Relaxed surfaces of HgCdS2 (P3m1)

Miller indices refer to the conventional cell with roughly a = 4.2 Å, c = 6.9 Å. A slab's termination, or an adsorbate's site, needn't be the most stable one. Unless it was free, the lattice is the bulk crystal's, which may come from another functional.

A (11-20) slab (5 Cd, 5 Hg and 10 S atoms), relaxed in r2SCAN+rVV10:
20
Lattice="6.7645 0 0 0 7.203 0 0 0 22.6973" pbc="T T F"
S 2.572 0.29 7.098
S 5.83 4.566 7.064
Hg 0.449 6.468 7.411
Cd 3.624 5.362 7.747
S 5.845 1.044 9.137
Cd 3.304 1.355 9.304
Hg 6.558 3.457 9.293
S 2.428 3.737 9.254
S 2.45 0.112 11.349
Hg 6.588 0.111 11.349
S 5.819 4.782 11.349
Cd 3.249 4.89 11.349
Cd 3.304 1.355 13.393
Hg 6.558 3.457 13.405
S 2.428 3.737 13.443
S 5.845 1.044 13.56
Cd 3.624 5.362 14.95
Hg 0.449 6.468 15.287
S 2.572 0.29 15.6
S 5.83 4.566 15.633

A (11-20) slab with CO added as an adsorbate (1 C, 5 Cd, 5 Hg, 1 O and 10 S atoms), relaxed in r2SCAN+rVV10 with the first 12 atoms held:
22
Lattice="6.7645 0 0 0 7.203 0 0 0 22.6973" pbc="T T F"
S 2.572 0.29 5.848
S 5.83 4.566 5.814
Hg 0.449 6.468 6.161
Cd 3.624 5.362 6.497
S 5.845 1.044 7.887
Hg 6.558 3.457 8.043
S 2.428 3.737 8.004
Cd 3.304 1.355 8.054
S 2.45 0.112 10.099
Hg 6.588 0.111 10.099
S 5.819 4.782 10.099
Cd 3.249 4.89 10.099
Cd 3.272 1.297 12.188
Hg 6.584 3.56 12.207
S 2.437 3.702 12.169
S 5.831 1.121 12.279
Cd 3.497 5.203 13.896
Hg 0.312 6.652 13.908
S 2.549 0.245 14.375
S 5.848 4.631 14.421
C 2.326 3.864 15.83
O 1.882 3.259 16.666
